Relaxed structures from a DFT study of SiH adsorbed on Mo(110)

They can include metastable forms and reference structures, such as a clean host or a free molecule. Learned potentials proposed many of the starting structures, and made any amorphous part.

A slab (HMo64Si), relaxed in rev-vdW-DF2 with the first 32 atoms held:
66
Lattice="10.9074 0 0 -3.6358 10.2836 0 0 0 22.5" pbc="T T F"
Mo 0 0 6
Mo 2.727 0 6
Mo 5.454 0 6
Mo 8.181 0 6
Mo -0.909 2.571 6
Mo 1.818 2.571 6
Mo 4.545 2.571 6
Mo 7.272 2.571 6
Mo -1.818 5.142 6
Mo 0.909 5.142 6
Mo 3.636 5.142 6
Mo 6.363 5.142 6
Mo -2.727 7.713 6
Mo 0 7.713 6
Mo 2.727 7.713 6
Mo 5.454 7.713 6
Mo 0.909 1.285 8.226
Mo 3.636 1.285 8.226
Mo 6.363 1.285 8.226
Mo 9.089 1.285 8.226
Mo 0 3.856 8.226
Mo 2.727 3.856 8.226
Mo 5.454 3.856 8.226
Mo 8.181 3.856 8.226
Mo -0.909 6.427 8.226
Mo 1.818 6.427 8.226
Mo 4.545 6.427 8.226
Mo 7.272 6.427 8.226
Mo -1.818 8.998 8.226
Mo 0.909 8.998 8.226
Mo 3.636 8.998 8.226
Mo 6.363 8.998 8.226
Mo 0.019 0.028 10.423
Mo 3.616 5.114 10.423
Mo 8.184 0.001 10.47
Mo 1.818 2.571 10.458
Mo 4.549 2.563 10.464
Mo 7.271 2.571 10.459
Mo 9.994 2.579 10.464
Mo 0.899 5.144 10.464
Mo 6.359 5.141 10.47
Mo 9.076 5.152 10.473
Mo -2.727 7.716 10.47
Mo 0 7.713 10.459
Mo 2.727 7.709 10.47
Mo 5.454 7.713 10.456
Mo -0.9 10.282 10.464
Mo 1.831 10.274 10.473
Mo 0.908 1.284 12.586
Mo 3.626 1.292 12.599
Mo 6.378 1.27 12.603
Mo 9.072 1.301 12.607
Mo 5.47 3.841 12.606
Mo 0.009 3.85 12.599
Mo 2.727 3.858 12.585
Mo 8.165 3.872 12.603
Mo -0.929 6.437 12.603
Mo 1.798 6.439 12.606
Mo 4.497 6.36 12.594
Mo -1.798 8.987 12.607
Mo 0.928 8.989 12.603
Mo 6.41 9.065 12.594
Mo 7.247 6.445 12.688
Mo 3.66 8.982 12.688
Si 5.453 7.713 14.42
H 5.454 7.715 15.923

A slab (HMo64Si), relaxed in rev-vdW-DF2 with the first 32 atoms held:
66
Lattice="10.9074 0 0 -3.6358 10.2836 0 0 0 22.5" pbc="T T F"
Mo 0 0 6
Mo 2.727 0 6
Mo 5.454 0 6
Mo 8.181 0 6
Mo -0.909 2.571 6
Mo 1.818 2.571 6
Mo 4.545 2.571 6
Mo 7.272 2.571 6
Mo -1.818 5.142 6
Mo 0.909 5.142 6
Mo 3.636 5.142 6
Mo 6.363 5.142 6
Mo -2.727 7.713 6
Mo 0 7.713 6
Mo 2.727 7.713 6
Mo 5.454 7.713 6
Mo 0.909 1.285 8.226
Mo 3.636 1.285 8.226
Mo 6.363 1.285 8.226
Mo 9.089 1.285 8.226
Mo 0 3.856 8.226
Mo 2.727 3.856 8.226
Mo 5.454 3.856 8.226
Mo 8.181 3.856 8.226
Mo -0.909 6.427 8.226
Mo 1.818 6.427 8.226
Mo 4.545 6.427 8.226
Mo 7.272 6.427 8.226
Mo -1.818 8.998 8.226
Mo 0.909 8.998 8.226
Mo 3.636 8.998 8.226
Mo 6.363 8.998 8.226
Mo 8.203 0.014 10.443
Mo 0.903 5.116 10.443
Mo 5.469 0.007 10.464
Mo -0.908 2.57 10.469
Mo 1.824 2.565 10.462
Mo 4.542 2.57 10.458
Mo 7.267 2.575 10.473
Mo 3.632 5.144 10.468
Mo 6.352 5.149 10.472
Mo 9.084 5.145 10.473
Mo -2.726 7.716 10.458
Mo -0.002 7.696 10.465
Mo 2.719 7.718 10.461
Mo 5.45 7.716 10.468
Mo -3.629 10.28 10.462
Mo -0.901 10.278 10.468
Mo 0.907 1.288 12.594
Mo 3.633 1.301 12.618
Mo 6.347 1.311 12.6
Mo 9.087 1.287 12.593
Mo 2.743 3.826 12.605
Mo 8.193 3.848 12.609
Mo -0.002 3.858 12.592
Mo 5.442 3.879 12.604
Mo -0.938 6.434 12.6
Mo 1.795 6.362 12.6
Mo 7.246 6.431 12.604
Mo -1.833 8.996 12.618
Mo 3.689 9.041 12.6
Mo 6.397 8.993 12.605
Mo 4.537 6.433 12.656
Mo 0.86 9.033 12.682
Si 2.408 7.938 14.422
H 0.97 8.956 14.527
